Relaxed structures from a DFT study of Ru on S's site in free-standing monolayer 2H-MoS2

They can include metastable forms and reference structures, such as a clean host or a free molecule. Learned potentials proposed many of the starting structures, and made any amorphous part.

A slab (Mo36RuS71, charge +2), relaxed in r2SCAN+rVV10:
108
Lattice="19.0338 0 0 -9.5169 16.4837 0 0 0 19" pbc="T T F"
S 0.013 1.823 7.721
S 3.24 1.825 7.739
S 1.589 4.629 7.738
S 7.892 15.542 7.745
S 15.879 1.863 7.834
S -1.606 4.551 7.83
S 4.787 4.589 7.835
S -0.014 7.341 7.842
S 3.185 7.332 7.848
S 6.345 12.805 7.846
S 9.531 12.796 7.843
S -7.905 15.518 7.758
S -4.732 15.55 7.818
S 4.74 15.573 7.841
S 9.526 1.846 7.888
S 6.354 1.862 7.86
S 12.702 1.85 7.885
S 7.948 4.585 7.888
S 11.113 4.583 7.902
S 14.274 4.579 7.892
S -3.184 7.309 7.885
S 6.36 7.328 7.876
S 9.529 7.322 7.899
S 12.69 7.318 7.904
S -4.77 10.063 7.893
S -1.6 10.073 7.871
S 1.583 10.077 7.858
S 4.765 10.069 7.865
S 7.941 10.063 7.879
S 11.107 10.059 7.893
S -6.372 12.802 7.868
S -3.182 12.812 7.87
S -0.007 12.824 7.864
S 3.167 12.82 7.856
S -1.582 15.579 7.867
S 1.581 15.58 7.87
Mo 1.619 2.752 9.196
Mo 9.519 16.462 9.219
Mo 3.165 0.005 9.326
Mo 6.327 0.011 9.404
Mo 9.515 0.008 9.432
Mo 12.696 0.006 9.421
Mo 15.881 0.016 9.361
Mo -1.494 2.697 9.353
Mo 14.31 2.748 9.439
Mo 4.728 2.767 9.382
Mo 7.929 2.754 9.442
Mo -3.157 5.468 9.437
Mo -0.009 5.468 9.358
Mo 3.172 5.47 9.375
Mo 6.347 5.494 9.432
Mo -1.588 8.234 9.422
Mo 1.585 8.232 9.402
Mo 4.761 8.237 9.422
Mo 7.935 8.24 9.446
Mo -3.18 10.988 9.435
Mo -0.004 10.989 9.419
Mo 3.173 10.988 9.415
Mo 6.35 10.989 9.422
Mo 9.519 10.99 9.438
Mo 12.681 10.991 9.449
Mo -4.778 13.747 9.408
Mo -1.596 13.742 9.42
Mo 1.585 13.74 9.418
Mo 4.766 13.742 9.4
Mo 7.948 13.748 9.376
Mo 11.072 13.759 9.396
Mo 11.114 2.75 9.453
Mo 9.524 5.495 9.458
Mo 12.699 5.49 9.462
Mo 11.107 8.238 9.461
Mo 14.278 8.233 9.455
S 15.977 1.813 10.939
S -1.518 4.491 10.937
S 1.533 4.475 10.872
S 0.006 7.29 10.944
S -4.793 15.589 10.936
S 4.791 15.579 10.945
S 7.979 15.643 10.878
S 2.991 1.781 10.953
S 6.296 1.842 10.958
S 9.515 1.829 10.999
S 12.72 1.824 10.992
S 4.733 4.573 10.954
S 7.924 4.579 11.003
S 11.11 4.573 11.017
S 14.301 4.564 11.006
S -3.151 7.305 10.993
S 3.16 7.29 10.952
S 6.337 7.326 10.991
S 9.515 7.327 11.014
S 12.698 7.323 11.019
S -4.757 10.077 11.003
S -1.583 10.069 10.981
S 1.586 10.063 10.967
S 4.755 10.075 10.975
S 7.925 10.081 10.992
S 11.099 10.079 11.009
S -3.19 12.835 10.976
S -0.004 12.824 10.974
S 3.181 12.825 10.966
S 6.365 12.847 10.953
S -6.377 12.862 10.967
S 9.507 12.85 10.96
S -1.607 15.578 10.973
S 1.592 15.568 10.979
S -8.003 15.804 10.972
Ru 0.663 1.522 11.279

A slab (Mo36RuS71, charge +2), relaxed in r2SCAN+rVV10:
108
Lattice="19.0338 0 0 -9.5169 16.4837 0 0 0 19" pbc="T T F"
S -0.001 1.83 7.694
S 3.248 1.794 7.701
S 1.591 4.661 7.703
S -1.628 4.586 7.8
S 4.782 4.592 7.843
S -0.008 7.366 7.828
S -7.945 15.527 7.799
S -4.726 15.54 7.826
S 9.523 1.843 7.912
S 12.698 1.842 7.91
S 6.351 1.854 7.878
S 15.875 1.855 7.859
S 7.936 4.583 7.912
S 11.095 4.579 7.918
S 14.252 4.576 7.89
S -3.196 7.326 7.865
S 3.194 7.319 7.879
S 6.351 7.328 7.913
S 9.511 7.322 7.921
S 12.671 7.319 7.903
S -4.77 10.066 7.882
S -1.589 10.085 7.867
S 1.602 10.081 7.884
S 4.771 10.071 7.912
S 7.927 10.065 7.918
S 11.089 10.061 7.903
S -6.357 12.799 7.865
S -3.163 12.812 7.866
S 0.015 12.828 7.885
S 3.19 12.825 7.904
S 6.358 12.821 7.91
S 9.503 12.801 7.89
S -1.57 15.577 7.883
S 1.6 15.58 7.904
S 4.772 15.575 7.896
S 7.957 15.567 7.858
Mo 1.617 2.763 9.089
Mo 0.05 0.08 9.331
Mo -1.491 2.749 9.333
Mo -0.034 5.483 9.335
Mo -6.371 16.459 9.332
Mo 6.33 0.002 9.416
Mo 15.908 0.026 9.419
Mo 4.701 2.772 9.384
Mo 3.165 5.43 9.385
Mo 15.858 5.488 9.418
Mo -1.595 8.241 9.409
Mo 1.581 8.227 9.417
Mo 14.269 8.238 9.443
Mo -3.175 10.987 9.429
Mo 0.002 10.987 9.433
Mo 12.683 10.985 9.443
Mo -4.763 13.728 9.408
Mo -1.587 13.738 9.433
Mo 11.096 13.737 9.418
Mo 9.52 0.006 9.456
Mo 12.709 0.01 9.46
Mo 7.92 2.75 9.463
Mo 11.111 2.751 9.475
Mo 14.306 2.754 9.452
Mo 6.332 5.487 9.459
Mo 9.512 5.494 9.479
Mo 12.687 5.494 9.466
Mo 4.756 8.229 9.464
Mo 7.928 8.237 9.48
Mo 11.1 8.24 9.471
Mo 3.179 10.987 9.457
Mo 6.352 10.993 9.475
Mo 9.515 10.987 9.466
Mo 1.596 13.742 9.453
Mo 4.778 13.748 9.46
Mo 7.952 13.758 9.451
S 2.958 1.755 10.905
S 1.412 4.424 10.907
S -1.55 4.53 10.926
S -0.015 7.292 10.937
S -7.955 15.628 10.927
S -4.795 15.572 10.935
S 6.271 1.836 10.966
S 9.508 1.829 11.021
S 12.723 1.837 11.018
S 15.994 1.852 10.954
S 4.712 4.551 10.978
S 7.915 4.572 11.026
S 11.107 4.578 11.033
S 14.297 4.581 11.004
S -3.163 7.317 10.98
S 3.14 7.258 10.967
S 6.331 7.314 11.026
S 9.517 7.326 11.037
S 12.697 7.328 11.02
S -4.755 10.075 10.995
S -1.588 10.064 10.98
S 1.579 10.053 10.99
S 4.753 10.066 11.022
S 7.933 10.076 11.033
S 11.109 10.079 11.02
S -6.347 12.833 10.98
S -3.181 12.823 10.98
S -0.003 12.818 10.994
S 3.181 12.825 11.012
S 6.367 12.847 11.018
S 9.53 12.838 11.004
S -1.607 15.572 10.989
S 1.595 15.573 11.012
S 4.806 15.595 11
S 8.015 15.672 10.953
Ru 0.694 2.222 11.306

A slab (Mo36RuS71, charge +2), relaxed in r2SCAN+rVV10:
108
Lattice="19.0338 0 0 -9.5169 16.4837 0 0 0 19" pbc="T T F"
S 0.028 1.817 7.888
S 1.596 4.691 7.852
S 3.185 7.372 7.947
S 6.312 12.787 7.947
S 7.838 15.504 7.852
S 3.227 1.813 7.972
S 6.365 1.839 8.018
S 9.53 1.838 8.014
S 12.703 1.844 7.998
S 15.89 1.847 7.976
S -1.584 4.547 7.975
S 4.792 4.582 7.969
S 7.961 4.575 7.998
S 11.127 4.574 8.012
S 14.291 4.57 8.01
S -3.175 7.309 7.998
S 6.365 7.328 7.97
S 9.541 7.313 7.995
S 12.706 7.309 8.012
S -0.019 7.369 7.952
S -4.757 10.061 8.014
S -1.608 10.09 7.995
S 1.567 10.099 7.966
S 4.751 10.079 7.957
S 7.94 10.056 7.97
S 11.122 10.05 7.998
S -6.34 12.801 8.018
S -3.193 12.832 8.023
S -0.028 12.838 7.998
S 3.141 12.826 7.966
S 9.532 12.792 7.969
S -7.887 15.531 7.972
S -4.769 15.575 8.042
S -1.605 15.582 8.023
S 1.561 15.579 7.995
S 4.712 15.564 7.952
Mo 1.619 2.873 9.385
Mo 9.423 16.394 9.385
Mo 12.682 0.004 9.539
Mo -1.501 2.699 9.5
Mo 0.018 5.515 9.48
Mo 3.182 5.532 9.48
Mo 6.359 5.504 9.532
Mo -1.592 8.247 9.539
Mo 7.941 8.237 9.534
Mo 1.585 8.259 9.51
Mo 4.768 8.255 9.515
Mo -0.01 10.999 9.544
Mo 3.163 10.995 9.521
Mo 6.338 10.976 9.515
Mo 9.517 10.973 9.532
Mo 1.573 13.741 9.544
Mo 4.743 13.73 9.51
Mo 7.903 13.71 9.48
Mo 6.336 16.459 9.48
Mo 3.158 0.009 9.601
Mo 6.334 0.013 9.588
Mo 9.512 0.009 9.57
Mo 11.125 2.746 9.568
Mo 14.314 2.736 9.553
Mo 4.773 2.775 9.552
Mo 7.945 2.757 9.569
Mo -3.143 5.468 9.552
Mo 9.536 5.493 9.561
Mo 12.709 5.484 9.572
Mo -4.745 8.225 9.567
Mo 11.115 8.228 9.561
Mo -3.182 10.99 9.569
Mo 12.689 10.973 9.569
Mo -4.775 13.741 9.588
Mo -1.603 13.747 9.573
Mo 11.087 13.712 9.552
Ru 0.692 1.432 11.028
S 1.583 4.625 11.02
S 7.889 15.548 11.02
S 9.534 1.839 11.126
S 12.724 1.822 11.112
S 15.965 1.794 11.067
S 3.141 1.882 11.11
S 6.348 1.863 11.125
S -1.501 4.509 11.067
S 4.754 4.628 11.076
S 7.936 4.596 11.112
S 11.12 4.576 11.126
S 14.313 4.558 11.119
S -3.145 7.302 11.112
S 0.009 7.327 11.062
S 3.176 7.343 11.059
S 6.346 7.338 11.084
S 9.519 7.326 11.11
S 12.701 7.315 11.126
S -4.756 10.056 11.126
S -1.584 10.07 11.107
S 1.587 10.076 11.082
S 4.755 10.076 11.076
S 7.922 10.067 11.084
S 11.091 10.061 11.112
S -6.369 12.803 11.125
S -3.181 12.819 11.134
S -0.002 12.822 11.11
S 3.171 12.82 11.082
S 6.332 12.81 11.059
S 9.473 12.801 11.076
S -7.99 15.572 11.109
S -4.766 15.573 11.148
S -1.588 15.577 11.134
S 1.591 15.569 11.108
S 4.763 15.561 11.062

A slab (Mo36RuS71, charge +2, net moment 2 μB), relaxed in r2SCAN+rVV10:
108
Lattice="19.0338 0 0 -9.5169 16.4837 0 0 0 19" pbc="T T F"
S 0.001 1.831 7.758
S 3.195 1.831 7.823
S 15.841 1.831 7.823
S -1.597 4.596 7.824
S 1.597 4.598 7.822
S -7.92 15.549 7.824
S 7.92 15.549 7.823
S 6.348 1.84 7.893
S 9.517 1.838 7.906
S 12.686 1.84 7.893
S 4.765 4.582 7.89
S 7.933 4.582 7.91
S 11.102 4.582 7.91
S 14.269 4.582 7.89
S -3.182 7.323 7.894
S 0 7.342 7.874
S 3.182 7.324 7.893
S 6.349 7.325 7.91
S 9.517 7.326 7.916
S 12.685 7.325 7.91
S -4.765 10.069 7.907
S -1.591 10.074 7.897
S 1.59 10.074 7.896
S 4.765 10.069 7.906
S 7.933 10.069 7.91
S 11.101 10.069 7.91
S -6.351 12.813 7.894
S -3.174 12.816 7.897
S 0 12.82 7.899
S 3.173 12.816 7.896
S 6.351 12.813 7.893
S 9.518 12.813 7.89
S -4.744 15.559 7.875
S -1.583 15.571 7.897
S 1.583 15.571 7.896
S 4.744 15.559 7.873
Mo 0 0.028 9.328
Mo -1.561 2.732 9.328
Mo 1.563 2.733 9.326
Mo 3.159 0.007 9.391
Mo 6.339 0.004 9.442
Mo 12.695 0.004 9.441
Mo 15.874 0.007 9.39
Mo 4.741 2.747 9.433
Mo 14.293 2.747 9.433
Mo -3.163 5.479 9.434
Mo 0 5.479 9.391
Mo 3.164 5.479 9.433
Mo -1.588 8.234 9.442
Mo 1.588 8.234 9.441
Mo -4.765 13.738 9.442
Mo 1.589 13.738 9.45
Mo 4.765 13.738 9.441
Mo -7.939 13.751 9.434
Mo 7.94 13.751 9.432
Mo 9.517 0.003 9.454
Mo 7.926 2.749 9.46
Mo 11.108 2.749 9.46
Mo 6.341 5.492 9.46
Mo 9.517 5.494 9.468
Mo 12.693 5.492 9.461
Mo 4.758 8.236 9.46
Mo 7.931 8.241 9.468
Mo 11.103 8.241 9.469
Mo 14.276 8.236 9.461
Mo -3.175 10.987 9.455
Mo 0 10.985 9.45
Mo 3.175 10.987 9.454
Mo 6.349 10.992 9.46
Mo 9.517 10.993 9.461
Mo 12.685 10.992 9.461
Mo -1.589 13.738 9.45
S 3.087 1.82 10.949
S 15.947 1.82 10.949
S 1.534 4.51 10.949
S 7.964 15.647 10.948
S 6.32 1.832 10.999
S 9.517 1.831 11.011
S 12.714 1.831 10.998
S -1.533 4.509 10.95
S 4.74 4.568 10.998
S 7.925 4.576 11.018
S 11.109 4.575 11.018
S 14.294 4.567 10.998
S -3.16 7.304 10.999
S 0 7.296 10.976
S 3.161 7.304 10.999
S 6.339 7.322 11.018
S 9.517 7.325 11.023
S 12.695 7.321 11.018
S -4.758 10.073 11.012
S -1.585 10.064 11.002
S 1.586 10.064 11.002
S 4.758 10.073 11.011
S 7.931 10.08 11.018
S 11.102 10.079 11.018
S -6.357 12.841 11
S -3.18 12.825 11.003
S 0 12.82 11.002
S 3.18 12.825 11.001
S 6.357 12.841 10.998
S 9.516 12.842 10.998
S -7.965 15.648 10.951
S -4.784 15.582 10.976
S -1.594 15.571 11.002
S 1.595 15.571 11.002
S 4.784 15.582 10.975
Ru 0.009 1.832 11.242

A slab (Mo36RuS71, net moment 2 μB), relaxed in r2SCAN+rVV10:
108
Lattice="19.0338 0 0 -9.5169 16.4837 0 0 0 19" pbc="T T F"
S 0.001 1.83 7.758
S 3.193 1.831 7.814
S 15.845 1.831 7.817
S -1.595 4.599 7.815
S 1.595 4.604 7.813
S -7.918 15.547 7.814
S 7.915 15.547 7.813
S 6.347 1.838 7.89
S 9.517 1.836 7.903
S 12.687 1.838 7.89
S 4.766 4.58 7.882
S 7.933 4.579 7.906
S 11.102 4.58 7.906
S 14.27 4.58 7.885
S -3.18 7.329 7.886
S -0.001 7.347 7.865
S 3.18 7.331 7.882
S 6.348 7.325 7.902
S 9.518 7.324 7.91
S 12.687 7.324 7.905
S -4.762 10.071 7.9
S -1.59 10.078 7.889
S 1.588 10.079 7.887
S 4.761 10.071 7.896
S 7.932 10.068 7.901
S 11.103 10.068 7.903
S -6.347 12.812 7.887
S -3.171 12.816 7.891
S -0.001 12.822 7.892
S 3.169 12.816 7.887
S 6.344 12.811 7.881
S 9.518 12.811 7.878
S -4.739 15.557 7.863
S -1.582 15.57 7.892
S 1.58 15.57 7.891
S 4.739 15.558 7.863
Mo 0 0.027 9.315
Mo -1.561 2.735 9.323
Mo 1.564 2.736 9.316
Mo 3.165 0.003 9.385
Mo 6.34 0.002 9.438
Mo 12.693 0.001 9.437
Mo 15.869 0.001 9.384
Mo 4.737 2.745 9.428
Mo 14.297 2.744 9.428
Mo -3.162 5.483 9.424
Mo 0.001 5.485 9.384
Mo 3.164 5.486 9.42
Mo -1.586 8.239 9.436
Mo 1.586 8.239 9.434
Mo 0 10.988 9.446
Mo 3.173 10.989 9.447
Mo -4.762 13.739 9.437
Mo -1.588 13.737 9.448
Mo 1.587 13.737 9.446
Mo 4.761 13.738 9.433
Mo 7.935 13.746 9.419
Mo -7.938 13.75 9.423
Mo 9.517 0.001 9.453
Mo 7.925 2.747 9.458
Mo 11.109 2.747 9.458
Mo 6.34 5.491 9.455
Mo 9.517 5.493 9.465
Mo 12.695 5.491 9.457
Mo -4.756 8.238 9.455
Mo 4.756 8.239 9.452
Mo 7.93 8.241 9.462
Mo 11.104 8.241 9.464
Mo -6.347 10.992 9.455
Mo -3.173 10.989 9.451
Mo 6.346 10.992 9.451
Mo 9.517 10.993 9.452
S 3.065 1.819 10.94
S 15.963 1.818 10.943
S -1.534 4.506 10.938
S 1.538 4.509 10.931
S 7.968 15.644 10.929
S -7.971 15.657 10.933
S 6.315 1.83 10.997
S 9.517 1.829 11.012
S 12.717 1.829 10.997
S 4.735 4.568 10.991
S 7.923 4.575 11.016
S 11.111 4.574 11.017
S 14.3 4.566 10.993
S -3.158 7.305 10.995
S 0.001 7.3 10.971
S 3.159 7.307 10.992
S 6.337 7.323 11.013
S 9.517 7.326 11.02
S 12.697 7.322 11.015
S -4.757 10.074 11.01
S -1.584 10.066 11
S 1.585 10.066 10.998
S 4.757 10.074 11.006
S 7.93 10.081 11.012
S 11.102 10.081 11.014
S -6.358 12.844 10.995
S -3.179 12.826 11.001
S 0 12.821 11.002
S 3.179 12.825 10.998
S 6.355 12.841 10.991
S 9.515 12.844 10.989
S -4.783 15.581 10.974
S -1.594 15.571 11.002
S 1.594 15.57 11.001
S 4.783 15.579 10.972
Ru 0.028 1.805 11.242

A slab (Mo36RuS71, net moment 4 μB), relaxed in r2SCAN+rVV10:
108
Lattice="19.0338 0 0 -9.5169 16.4837 0 0 0 19" pbc="T T F"
S 0 1.843 7.766
S 3.242 1.808 7.791
S 15.792 1.808 7.791
S -1.596 4.614 7.821
S 1.596 4.613 7.822
S 6.371 1.829 7.876
S 9.517 1.83 7.894
S 12.664 1.829 7.876
S 4.773 4.591 7.88
S 7.937 4.588 7.902
S 11.096 4.588 7.901
S 14.261 4.591 7.879
S -3.184 7.33 7.9
S 0.001 7.34 7.887
S 3.185 7.329 7.901
S 6.352 7.339 7.915
S 9.517 7.34 7.921
S 12.682 7.339 7.914
S -4.766 10.076 7.92
S -1.589 10.07 7.91
S 1.591 10.07 7.91
S 4.767 10.076 7.921
S 7.936 10.085 7.928
S 11.099 10.085 7.927
S -6.355 12.823 7.912
S -3.17 12.807 7.905
S 0.001 12.808 7.905
S 3.172 12.807 7.906
S 6.356 12.823 7.912
S 9.517 12.83 7.917
S -4.734 15.545 7.872
S 4.736 15.545 7.873
S -7.934 15.569 7.855
S -1.576 15.555 7.891
S 1.578 15.555 7.891
S 7.936 15.57 7.857
Mo 1.635 2.714 9.287
Mo 17.399 2.717 9.285
Mo 3.183 0.007 9.394
Mo 15.852 0.008 9.395
Mo 0.003 0.074 9.379
Mo 4.768 2.739 9.41
Mo 7.934 2.747 9.449
Mo 11.1 2.747 9.449
Mo 14.266 2.74 9.41
Mo 0 5.477 9.4
Mo 3.17 5.477 9.43
Mo 15.864 5.479 9.428
Mo -3.165 16.481 9.435
Mo 0.001 16.48 9.449
Mo 3.166 16.481 9.436
Mo 6.347 5.495 9.455
Mo 9.517 5.499 9.465
Mo 12.687 5.496 9.455
Mo -1.587 8.231 9.455
Mo 1.588 8.231 9.455
Mo 4.76 8.239 9.471
Mo 7.932 8.25 9.48
Mo 14.275 8.239 9.471
Mo 11.102 8.25 9.479
Mo -6.348 11 9.478
Mo -3.172 10.985 9.469
Mo 0.001 10.98 9.465
Mo 3.174 10.985 9.47
Mo 6.349 11 9.479
Mo 9.517 11.007 9.483
Mo -4.756 13.736 9.453
Mo -1.585 13.73 9.457
Mo 1.586 13.73 9.457
Mo 4.758 13.737 9.454
Mo -7.938 13.767 9.458
Mo 7.939 13.768 9.459
S 3.135 1.819 10.943
S 15.9 1.821 10.942
S -1.547 4.477 10.944
S 1.546 4.476 10.944
S 6.335 1.829 10.99
S 9.517 1.828 11.006
S 12.7 1.83 10.99
S 4.75 4.558 10.985
S 7.928 4.573 11.013
S 11.106 4.574 11.013
S 14.284 4.559 10.984
S -3.163 7.296 11.008
S 0 7.287 10.989
S 3.163 7.295 11.009
S 6.342 7.319 11.026
S 9.517 7.326 11.032
S 12.692 7.319 11.025
S -4.758 10.073 11.028
S -1.585 10.058 11.019
S 1.585 10.058 11.02
S 4.759 10.073 11.029
S 7.931 10.085 11.038
S 11.104 10.085 11.037
S -3.173 12.824 11.016
S 0.001 12.817 11.015
S 3.174 12.824 11.017
S -6.351 12.851 11.019
S 6.352 12.851 11.019
S 9.518 12.859 11.024
S -4.766 15.582 10.98
S -1.588 15.569 11.004
S 1.59 15.569 11.004
S 4.768 15.582 10.981
S -7.948 15.671 10.972
S 7.952 15.672 10.971
Ru 0.002 2.042 11.234

A slab (Mo36RuS71, charge +1, net moment 3 μB), relaxed in r2SCAN+rVV10:
108
Lattice="19.0338 0 0 -9.5169 16.4837 0 0 0 19" pbc="T T F"
S 0.001 1.831 7.764
S 3.199 1.83 7.831
S 15.837 1.831 7.832
S -1.598 4.599 7.833
S 1.599 4.602 7.83
S -7.917 15.545 7.832
S 7.917 15.546 7.831
S 6.352 1.84 7.904
S 9.518 1.837 7.917
S 12.684 1.84 7.904
S 4.768 4.584 7.899
S 7.935 4.582 7.92
S 11.101 4.582 7.921
S 14.267 4.584 7.901
S -3.182 7.326 7.904
S 0 7.347 7.885
S 3.183 7.328 7.903
S 6.35 7.327 7.92
S 9.518 7.326 7.926
S 12.685 7.326 7.921
S -4.763 10.07 7.918
S -1.59 10.076 7.908
S 1.59 10.076 7.907
S 4.764 10.07 7.917
S 7.933 10.068 7.92
S 11.102 10.068 7.921
S -6.349 12.81 7.904
S -3.171 12.815 7.908
S 0 12.82 7.91
S 3.171 12.815 7.907
S 6.349 12.811 7.903
S 9.518 12.81 7.9
S -4.74 15.557 7.885
S -1.581 15.569 7.907
S 1.582 15.569 7.907
S 4.741 15.557 7.884
Mo 0 0.025 9.333
Mo -1.562 2.733 9.335
Mo 1.566 2.735 9.331
Mo 3.161 0.006 9.4
Mo 15.873 0.006 9.4
Mo 4.744 2.747 9.443
Mo 14.292 2.747 9.444
Mo -3.164 5.48 9.445
Mo 0 5.481 9.4
Mo 3.165 5.481 9.443
Mo -7.938 13.749 9.444
Mo 7.939 13.749 9.443
Mo 6.341 0.004 9.455
Mo 9.517 0.002 9.468
Mo 12.693 0.004 9.454
Mo 7.928 2.749 9.473
Mo 11.108 2.749 9.473
Mo 6.343 5.493 9.472
Mo 9.518 5.495 9.481
Mo 12.692 5.493 9.473
Mo -1.588 8.236 9.455
Mo 1.588 8.236 9.454
Mo 4.759 8.237 9.472
Mo 7.932 8.241 9.481
Mo 11.103 8.241 9.482
Mo 14.276 8.237 9.474
Mo -3.174 10.987 9.469
Mo 0 10.986 9.464
Mo 3.175 10.988 9.467
Mo 6.349 10.991 9.472
Mo 9.517 10.991 9.473
Mo 12.686 10.991 9.474
Mo -4.764 13.737 9.455
Mo -1.588 13.737 9.464
Mo 1.588 13.737 9.464
Mo 4.764 13.737 9.454
S 3.088 1.821 10.958
S 6.322 1.832 11.013
S 9.518 1.831 11.028
S 12.713 1.832 11.013
S 15.947 1.82 10.958
S -1.533 4.509 10.959
S 1.536 4.511 10.957
S 4.742 4.569 11.01
S 7.926 4.576 11.033
S 11.109 4.576 11.034
S 14.293 4.568 11.011
S -3.16 7.305 11.014
S 0.001 7.297 10.989
S 3.162 7.305 11.012
S 6.34 7.322 11.033
S 9.517 7.326 11.039
S 12.694 7.322 11.034
S -4.758 10.073 11.028
S -1.585 10.065 11.019
S 1.586 10.065 11.018
S 4.759 10.073 11.027
S 7.932 10.079 11.033
S 11.103 10.079 11.034
S -6.357 12.84 11.014
S -3.179 12.825 11.019
S 0 12.82 11.019
S 3.18 12.825 11.018
S 6.357 12.84 11.012
S 9.517 12.84 11.01
S -7.964 15.647 10.96
S -4.783 15.582 10.989
S -1.593 15.571 11.018
S 1.594 15.571 11.018
S 4.783 15.582 10.988
S 7.964 15.645 10.957
Ru 0.011 1.83 11.236

A slab (Mo36RuS71, charge +1, net moment 3 μB), relaxed in HSE06:
108
Lattice="18.902 0 0 -9.451 16.3696 0 0 0 19" pbc="T T F"
S 0 1.819 7.735
S 3.17 1.824 7.795
S 15.733 1.824 7.797
S -1.59 4.56 7.797
S 1.589 4.562 7.795
S 0 7.29 7.845
S -7.871 15.441 7.796
S 7.871 15.441 7.796
S -4.713 15.453 7.844
S 4.713 15.453 7.845
S 6.304 1.828 7.864
S 9.451 1.825 7.876
S 12.599 1.828 7.865
S 4.734 4.552 7.863
S 7.879 4.551 7.88
S 11.024 4.551 7.881
S 14.169 4.551 7.864
S -3.16 7.272 7.865
S 3.16 7.273 7.864
S 6.305 7.275 7.88
S 9.451 7.275 7.886
S 12.597 7.275 7.881
S -4.731 10 7.876
S -1.579 10.005 7.865
S 1.579 10.005 7.865
S 4.731 10 7.876
S 7.878 9.999 7.88
S 11.024 9.999 7.88
S -6.308 12.724 7.864
S -3.151 12.727 7.865
S 0 12.732 7.866
S 3.151 12.727 7.865
S 6.307 12.724 7.864
S 9.451 12.722 7.863
S -1.572 15.463 7.865
S 1.572 15.463 7.865
Mo 0 0.03 9.294
Mo -1.549 2.713 9.295
Mo 1.55 2.714 9.292
Mo 3.133 0.009 9.354
Mo 6.295 0.004 9.405
Mo 9.451 0.002 9.417
Mo 12.607 0.004 9.405
Mo 15.768 0.009 9.356
Mo 4.708 2.729 9.399
Mo 7.871 2.73 9.424
Mo 11.031 2.73 9.424
Mo 14.194 2.729 9.4
Mo -3.143 5.441 9.401
Mo 0 5.437 9.355
Mo 3.143 5.441 9.399
Mo 6.298 5.455 9.425
Mo 9.451 5.456 9.433
Mo 12.604 5.455 9.426
Mo -1.577 8.178 9.405
Mo 1.577 8.178 9.405
Mo 4.725 8.18 9.424
Mo 7.876 8.184 9.433
Mo 11.026 8.184 9.433
Mo 14.177 8.18 9.425
Mo -3.153 10.912 9.417
Mo 0 10.91 9.413
Mo 3.153 10.912 9.417
Mo 6.305 10.916 9.424
Mo 9.451 10.916 9.425
Mo 12.597 10.916 9.424
Mo -4.732 13.643 9.405
Mo -1.578 13.642 9.412
Mo 1.578 13.642 9.413
Mo 4.732 13.643 9.405
Mo -7.886 13.656 9.399
Mo 7.885 13.656 9.399
S 3.066 1.807 10.907
S 15.836 1.807 10.908
S -1.523 4.48 10.909
S 1.523 4.48 10.908
S 0 7.246 10.932
S -7.908 15.539 10.908
S -4.751 15.475 10.931
S 4.751 15.474 10.932
S 7.909 15.538 10.907
S 6.278 1.818 10.957
S 9.451 1.817 10.97
S 12.624 1.818 10.958
S 4.71 4.538 10.957
S 7.871 4.544 10.977
S 11.031 4.544 10.978
S 14.192 4.538 10.958
S -3.139 7.256 10.958
S 3.139 7.256 10.957
S 6.296 7.272 10.977
S 9.451 7.275 10.982
S 12.606 7.273 10.978
S -4.725 10.004 10.97
S -1.574 9.995 10.959
S 1.574 9.995 10.959
S 4.725 10.004 10.969
S 7.876 10.009 10.977
S 11.026 10.009 10.977
S -3.157 12.737 10.959
S 0 12.732 10.959
S 3.157 12.737 10.959
S 9.451 12.749 10.957
S -6.312 12.751 10.957
S 6.312 12.751 10.957
S -1.583 15.463 10.959
S 1.583 15.463 10.959
Ru 0.007 1.818 11.265
